Relaxed structures from a DFT study of the aqueous equilibrium [Bi(NH3)2(H2O)6]³⁺ ⇌ [Bi(NH3)2(OH)(H2O)3]²⁺ + 2 H2O + H⁺

They can include metastable forms and fragments. Learned potentials proposed many of the starting structures.

A dissolved species (1 Bi, 18 H, 2 N and 6 O atoms, charge +3, singlet), relaxed in B3LYP-D4 in a continuum of water:
27
pbc="F F F"
Bi -0.133 0.084 -0.062
N 0.456 -2.261 0.27
H -0.248 -2.727 0.849
H 1.363 -2.368 0.736
H 0.508 -2.757 -0.624
N 1.968 0.795 0.953
H 1.797 1.386 1.772
H 2.528 1.334 0.287
H 2.534 -0.003 1.26
O 0.013 2.177 -1.642
O -2.619 -0.63 0.336
O 1.671 -0.294 -1.799
O -1.057 -0.848 -2.374
O -1.059 2.148 1.303
O -0.473 -0.411 2.391
H -2.919 -1.267 -0.334
H 2.385 -0.912 -1.57
H -0.721 0.438 2.799
H -0.021 3.005 -1.137
H -1.498 -1.707 -2.277
H -0.461 2.912 1.264
H -2.734 -1.082 1.188
H -1.739 -0.255 -2.732
H 1.21 -0.697 -2.556
H 0.292 -0.732 2.898
H 0.854 2.208 -2.127
H -1.896 2.466 0.927

A dissolved species (1 Bi, 16 H, 2 N and 5 O atoms, charge +3, singlet), relaxed in B3LYP-D4 in a continuum of water:
24
pbc="F F F"
Bi -0.096 0.117 0.305
N 1.139 -1.087 -1.319
H 1.499 -1.959 -0.917
H 1.939 -0.542 -1.656
H 0.559 -1.332 -2.128
N -0.538 1.499 -1.621
H 0.275 1.579 -2.239
H -1.318 1.133 -2.176
H -0.789 2.446 -1.323
O 2.143 -0.516 1.617
O -2.257 1.531 0.902
O -0.294 -2.346 1.206
O -1.94 -0.993 -0.888
O 1.72 1.831 0.161
H 2.54 -1.374 1.394
H -2.028 -1.94 -0.683
H 1.441 2.739 0.373
H 0.304 -2.455 1.965
H -2.581 1.299 1.789
H 1.969 -0.562 2.571
H -2.796 -0.593 -0.655
H -1.179 -2.55 1.55
H -2.094 2.488 0.94
H 2.384 1.589 0.831

A dissolved species (1 Bi, 20 H, 2 N and 7 O atoms, charge +3, singlet), relaxed in B3LYP-D4 in a continuum of water:
30
pbc="F F F"
Bi 0.044 -0.048 0.054
N 1.084 -2.273 0.614
H 1.684 -2.212 1.441
H 1.659 -2.625 -0.156
H 0.363 -2.972 0.807
N 0.646 2.274 -0.777
H 1.027 2.239 -1.726
H -0.17 2.889 -0.793
H 1.354 2.71 -0.181
O -1.802 1.511 1.235
O 0.743 -0.806 -2.253
O -1.091 -0.986 2.267
O -1.862 0.717 -1.785
O 1.039 0.983 2.122
O -1.663 -1.866 -0.765
O 2.585 0.151 -0.307
H -1.389 2.275 1.669
H -2.472 1.89 0.643
H 0.05 -1.351 -2.66
H 0.871 -0.059 -2.862
H -1.526 -1.851 2.193
H -1.81 -0.343 2.387
H -1.464 0.764 -2.669
H -2.269 1.587 -1.648
H 0.838 0.43 2.896
H 2.003 1.098 2.123
H -2.306 -1.307 -1.236
H -2.16 -2.277 -0.039
H 2.867 -0.417 -1.043
H 3.128 -0.127 0.45

A dissolved species (1 Bi, 14 H, 2 N and 4 O atoms, charge +3, singlet), relaxed in B3LYP-D4 in a continuum of water:
21
pbc="F F F"
Bi -0.397 -0.67 -0.358
N -1.471 -0.774 1.821
H -2.481 -0.627 1.731
H -1.121 -0.083 2.494
H -1.328 -1.701 2.234
N 0.683 1.163 0.571
H 0.038 1.76 1.101
H 1.432 0.857 1.202
H 1.107 1.731 -0.171
O 1.912 -0.832 -1.44
O -2.329 0.864 -0.475
O -0.393 0.799 -2.516
O 1.01 -2.089 1.099
H 1.448 -1.628 1.837
H -2.422 1.544 0.215
H 2.102 -0.096 -2.046
H -0.096 0.282 -3.284
H 1.723 -2.545 0.62
H -2.285 1.347 -1.32
H 0.2 1.568 -2.484
H 2.667 -0.869 -0.83

A dissolved species (1 Bi, 14 H, 2 N and 4 O atoms, charge +3, singlet), relaxed in B3LYP-D4 in a continuum of water:
21
pbc="F F F"
Bi -0.375 -0.684 -0.348
N -1.415 -0.75 1.845
H -1.987 0.077 2.044
H -0.727 -0.841 2.6
H -2.032 -1.568 1.896
N 0.624 1.196 0.583
H -0.063 1.811 1.033
H 1.319 0.921 1.287
H 1.108 1.736 -0.144
O 1.947 -0.784 -1.401
O -2.397 0.731 -0.551
O -0.387 0.793 -2.507
O 1.05 -2.094 1.098
H 1.542 -1.616 1.788
H -2.527 1.436 0.107
H 2.13 -0.042 -2.002
H -0.048 0.295 -3.27
H 1.722 -2.582 0.591
H -2.342 1.182 -1.412
H 0.169 1.589 -2.459
H 2.692 -0.805 -0.778

A dissolved species with 12 outer waters (1 Bi, 42 H, 2 N and 18 O atoms, charge +3, singlet), relaxed in B3LYP-D4 in a continuum of water:
63
pbc="F F F"
Bi 0.389 -0.089 0.224
N 0.648 -2.406 0.953
H 0.56 -2.449 1.976
H 1.548 -2.812 0.671
H -0.095 -2.977 0.546
N 2.621 -0.052 1.264
H 2.849 0.903 1.549
H 3.339 -0.358 0.603
H 2.687 -0.643 2.096
O 1.61 1.955 -0.783
O -2.008 -1.008 0.78
O 1.989 -0.946 -1.461
O -1.075 -0.429 -2.021
O -1.416 2.005 0.479
O 0.183 0.491 2.65
H -2.18 -1.777 0.194
H 2.429 -1.809 -1.265
H -0.727 0.824 2.853
H 1.26 2.765 -0.345
H -1.604 -1.247 -1.864
H -0.848 2.806 0.534
H -2.208 -1.288 1.699
H -1.711 0.33 -2.048
H 1.675 -0.957 -2.395
H 0.284 -0.336 3.195
H 1.449 2.062 -1.752
H -1.882 2.04 -0.391
O -2.369 1.411 2.923
H -2.512 2.206 3.457
H -2.219 1.721 1.993
O 0.146 -4.057 -1.968
H 0.794 -3.334 -1.977
H 0.48 -4.674 -1.299
O 1.204 2.146 -3.499
H 1.953 2.513 -3.993
H 1.127 1.202 -3.784
O -2.556 -1.295 3.488
H -2.65 -0.316 3.456
H -3.393 -1.638 3.835
O -2.561 1.844 -1.995
H -3.517 1.875 -2.147
H -2.146 2.456 -2.662
O -1.237 3.376 -3.769
H -0.327 2.992 -3.709
H -1.14 4.301 -3.496
O 0.813 -0.519 -3.872
H -0.028 -0.549 -3.344
H 0.669 -1.044 -4.673
O 0.532 3.913 0.804
H 0.571 4.88 0.753
H 0.958 3.651 1.661
O -2.185 -2.823 -1.28
H -1.391 -3.367 -1.514
H -2.948 -3.254 -1.693
O 1.673 2.803 3.001
H 1.18 1.95 2.986
H 1.488 3.19 3.871
O 3.133 -3.257 -0.609
H 3.069 -4.042 -1.176
H 4.076 -3.18 -0.393
O 0.083 -1.877 3.914
H -0.901 -1.804 3.937
H 0.365 -1.996 4.833

A dissolved species with 12 outer waters (1 Bi, 40 H, 2 N and 17 O atoms, charge +3, singlet), relaxed in B3LYP-D4 in a continuum of water:
60
pbc="F F F"
Bi -0.346 0.159 0.828
N 0.57 -1.15 -0.926
H 1.053 -1.974 -0.561
H 1.247 -0.603 -1.467
H -0.18 -1.466 -1.559
N -1.279 1.308 -1.138
H -0.762 2.156 -1.381
H -1.307 0.714 -1.971
H -2.243 1.584 -0.933
O 1.91 -0.503 1.895
O -1.555 2.401 1.663
O -0.546 -2.105 2.047
O -2.611 -0.765 0.259
O 1.304 1.835 0.124
H 2.693 -0.055 1.503
H -2.857 -1.604 0.722
H 0.982 2.76 0.297
H 0.254 -2.667 1.929
H -1.338 2.476 2.626
H 2.07 -1.474 1.828
H -3.27 -0.06 0.511
H -1.33 -2.651 1.806
H -1.093 3.146 1.214
H 2.232 1.734 0.46
O 1.924 -3.231 1.685
H 2.112 -3.584 0.781
H 2.351 -3.833 2.312
O 0.258 4.266 -2.434
H 0.786 3.458 -2.627
H -0.549 4.176 -2.963
O -0.914 2.512 4.308
H -0.015 2.177 4.455
H -1.48 1.928 4.838
O -2.877 -3.267 1.241
H -3.567 -3.663 1.795
H -2.831 -3.801 0.404
O 0.05 4.19 0.275
H 0.418 5 0.66
H 0.052 4.32 -0.709
O -2.022 -1.928 -2.178
H -2.472 -1.598 -2.97
H -2.392 -1.414 -1.423
O 1.797 1.884 -2.582
H 1.269 1.21 -3.037
H 1.578 1.783 -1.625
O -2.63 -4.426 -1.193
H -1.859 -5.006 -1.285
H -2.384 -3.589 -1.657
O 3.804 1.106 0.713
H 4.112 1.01 -0.227
H 4.48 1.62 1.18
O 4.358 0.931 -1.937
H 4.491 0.033 -2.277
H 3.49 1.221 -2.303
O 2.358 -4.085 -0.87
H 1.552 -4.25 -1.385
H 2.878 -3.475 -1.416
O -4.025 1.365 1.045
H -3.211 1.88 1.262
H -4.489 1.883 0.37

A dissolved species (1 Bi, 13 H, 2 N and 4 O atoms, charge +2, singlet), relaxed in B3LYP-D4 in a continuum of water:
20
pbc="F F F"
Bi 0.278 -0.211 0.441
N 0.594 0.524 -1.829
H 0.405 1.528 -1.913
H 1.563 0.365 -2.121
H -0.016 0.03 -2.487
N -1.941 0.468 -0.07
H -2.238 0.194 -1.012
H -2.596 0.046 0.595
H -2.03 1.486 0.007
O -0.952 -2.284 -0.907
O 2.899 0.12 0.431
O -1.046 -0.45 2.717
O 0.382 1.862 1.006
H -0.688 -1.168 3.264
H 3.198 0.898 -0.067
H 1.248 2.049 1.403
H -0.374 -3.064 -0.9
H -0.937 0.352 3.255
H -1.121 -2.114 -1.848
H 3.372 -0.63 0.034

A dissolved species (1 Bi, 11 H, 2 N and 3 O atoms, charge +2, singlet), relaxed in B3LYP-D4 in a continuum of water:
17
pbc="F F F"
Bi -0.476 0.312 0.356
N 0.945 1.597 -1.064
H 1.491 2.262 -0.507
H 0.418 2.134 -1.762
H 1.605 0.993 -1.565
N -1.024 -0.654 -1.782
H -1.408 0.035 -2.437
H -1.724 -1.394 -1.665
H -0.197 -1.075 -2.219
O 0.947 1.677 2.068
O -1.714 -1.872 1.018
O 1.228 -0.948 0.392
H 1.059 -1.716 0.963
H 1.61 1.112 2.499
H -1.149 -2.661 0.971
H 0.408 2.034 2.793
H -2.021 -1.837 1.94

A dissolved species (1 Bi, 9 H, 2 N and 2 O atoms, charge +2, singlet), relaxed in B3LYP-D4 in a continuum of water:
14
pbc="F F F"
Bi 0.922 -0.305 -0.608
N -1.368 0.14 -0.35
H -1.939 -0.706 -0.455
H -1.552 0.535 0.58
H -1.68 0.822 -1.049
N 0.386 -1.972 1.059
H -0.071 -1.571 1.886
H 1.244 -2.437 1.375
H -0.234 -2.694 0.676
O 1.443 1.041 0.928
O 0.869 1.904 -1.827
H 1.131 0.755 1.803
H 0.439 2.625 -1.336
H 0.409 1.863 -2.683

A dissolved species (1 Bi, 13 H, 2 N and 4 O atoms, charge +2, singlet), relaxed in B3LYP-D4 in a continuum of water:
20
pbc="F F F"
Bi -0.451 0.118 0.301
N 0.329 -0.218 -1.95
H 0.47 -1.216 -2.133
H 1.21 0.268 -2.142
H -0.367 0.126 -2.62
N 1.819 -0.402 0.777
H 1.939 -1.416 0.869
H 2.469 -0.071 0.058
H 2.096 0.027 1.666
O 1.031 2.419 -0.09
O -0.599 -2.022 0.439
O -2.749 -0.246 -0.95
O -0.318 -0.03 2.932
H 1.533 2.463 -0.92
H 0.431 3.18 -0.126
H -1.527 -2.29 0.338
H -2.709 -0.899 -1.669
H -3.079 0.566 -1.368
H -0.567 -0.92 3.233
H -0.96 0.565 3.355

A dissolved species with 12 outer waters (1 Bi, 37 H, 2 N and 16 O atoms, charge +2, singlet), relaxed in B3LYP-D4 in a continuum of water:
56
pbc="F F F"
Bi -0.031 -0.278 0.342
N 0.253 0.825 -1.735
H 0.279 1.84 -1.608
H 1.122 0.541 -2.21
H -0.525 0.588 -2.365
N -2.257 0.602 -0.029
H -2.589 0.45 -0.984
H -2.915 0.144 0.606
H -2.284 1.607 0.167
O -0.439 -2.143 -1.573
O 2.467 -0.922 0.078
O -1.122 -0.125 2.772
O 0.7 1.667 1.044
H -0.312 0.108 3.286
H 3.047 -0.199 -0.28
H 0.986 1.543 1.974
H 0.47 -2.393 -1.864
H -1.731 0.656 2.863
H -0.876 -1.698 -2.338
H 2.478 -1.627 -0.612
O 2.392 3.121 -0.402
H 1.766 2.611 0.187
H 2.778 3.81 0.16
O 3.94 1.047 -1.065
H 4.877 1.173 -0.854
H 3.471 1.893 -0.82
O -2.747 -2.96 -0.238
H -2.646 -2.758 0.723
H -1.861 -2.809 -0.63
O 2.741 -0.095 -3.225
H 3.053 0.173 -4.101
H 3.323 0.36 -2.57
O -1.879 -0.607 -3.319
H -1.954 -0.787 -4.268
H -2.757 -0.848 -2.927
O -4.13 -1.409 -2
H -4.64 -0.717 -1.554
H -3.704 -1.934 -1.273
O -2.418 -2.51 2.47
H -3.25 -2.477 2.964
H -1.965 -1.654 2.664
O 2.208 -2.507 -2.143
H 2.478 -1.737 -2.705
H 2.708 -3.275 -2.459
O -2.719 2.063 2.959
H -2.275 2.664 2.309
H -3.607 1.91 2.601
O 2.936 -1.318 2.76
H 2.802 -1.265 1.784
H 2.63 -2.203 3.01
O 1.322 0.667 3.669
H 1.951 -0.062 3.428
H 1.593 0.985 4.543
O -1.185 3.562 1.273
H -1.482 3.829 0.39
H -0.475 2.877 1.124

A dissolved species with 12 outer waters (1 Bi, 35 H, 2 N and 15 O atoms, charge +2, singlet), relaxed in B3LYP-D4 in a continuum of water:
53
pbc="F F F"
Bi -0.441 0.756 -0.673
N 1.281 1.22 -2.274
H 1.768 2.079 -1.979
H 0.89 1.375 -3.207
H 1.968 0.455 -2.329
N -1.527 -0.5 -2.399
H -2.366 -0.004 -2.726
H -1.817 -1.405 -2.007
H -0.917 -0.676 -3.202
O 1.364 1.774 1.016
O -2.338 -0.418 0.638
O 0.74 -1.068 -0.436
H 0.246 -1.838 -0.091
H 1.929 1.003 1.275
H -2.451 -1.344 0.302
H 0.833 2.004 1.815
H -1.996 -0.477 1.575
O -1.431 2.655 -2.326
H -2.37 2.371 -2.472
H -1.485 3.499 -1.85
O -2.385 -2.843 -0.543
H -1.622 -3.22 -0.044
H -3.119 -3.462 -0.414
O 2.907 -1.405 -2.036
H 3.646 -1.326 -1.4
H 2.1 -1.406 -1.465
O -0.142 -3.507 0.853
H 0.222 -3.115 1.684
H 0.502 -4.172 0.569
O -3.842 1.477 -2.627
H -4.182 1.359 -1.702
H -4.577 1.847 -3.138
O 2.367 3.591 -0.789
H 3.32 3.717 -0.67
H 2.09 3.01 -0.043
O -1.293 -0.41 3.102
H -0.932 0.499 3.182
H -0.509 -1.005 3.118
O -4.547 1.044 -0.038
H -4.57 1.853 0.496
H -3.763 0.538 0.29
O 0.889 -2.132 2.991
H 1.637 -1.637 2.571
H 1.248 -2.548 3.789
O -0.282 2.23 3.179
H 0.132 2.504 4.013
H -0.976 2.889 3.016
O 4.909 -1.155 0.02
H 5.437 -1.945 0.221
H 5.557 -0.438 -0.068
O 2.55 -0.629 1.448
H 3.438 -0.818 1.076
H 1.912 -0.847 0.707

A dissolved species with 12 outer waters (1 Bi, 39 H, 2 N and 17 O atoms, charge +2, singlet), relaxed in B3LYP-D4 in a continuum of water:
59
pbc="F F F"
Bi -0.145 -0.195 -0.677
N 0.181 1.519 -2.339
H -0.225 2.412 -2.047
H 1.184 1.668 -2.473
H -0.228 1.261 -3.25
N -2.306 0.967 -0.784
H -2.578 1.204 -1.742
H -3.036 0.367 -0.393
H -2.287 1.831 -0.237
O -1.341 -1.409 -2.749
O 2.029 -0.706 -2.051
O -1.48 -0.547 1.554
O 0.837 1.437 0.43
H -0.917 -0.929 2.271
H 2.684 -0.091 -1.65
H 1.043 1.142 1.345
H -0.876 -2.284 -2.802
H -1.831 0.311 1.919
H -2.277 -1.606 -2.48
H 2.295 -1.618 -1.799
O 1.591 -1.748 0.975
H 1.14 -1.88 1.835
H 2.401 -1.231 1.198
O 2.159 -3.304 -1.124
H 1.96 -2.905 -0.238
H 2.884 -3.933 -0.989
O -1.177 0.401 -4.771
H -1.248 -0.353 -4.136
H -0.589 0.086 -5.473
O 3.764 -0.143 1.642
H 4.657 -0.482 1.799
H 3.814 0.413 0.827
O 1.634 0.885 3.122
H 2.537 0.693 2.797
H 1.578 1.842 3.352
O 3.295 1.297 -0.612
H 3.687 2.134 -0.899
H 2.389 1.51 -0.248
O -0.584 3.459 1.321
H -0.748 4.161 0.674
H -0.058 2.745 0.85
O -3.876 -1.909 -1.934
H -4.484 -1.183 -2.139
H -3.824 -1.937 -0.944
O 0.291 -1.417 3.405
H 0.142 -1.793 4.286
H 0.77 -0.56 3.525
O 1.171 3.579 3.473
H 0.692 3.812 4.282
H 0.51 3.666 2.746
O -0.004 -3.778 -2.758
H 0.349 -4.024 -3.627
H 0.789 -3.666 -2.18
O -3.584 -2.097 0.76
H -2.836 -1.538 1.088
H -4.352 -1.827 1.285
O -2.404 1.809 2.504
H -3.313 1.989 2.22
H -1.848 2.493 2.057
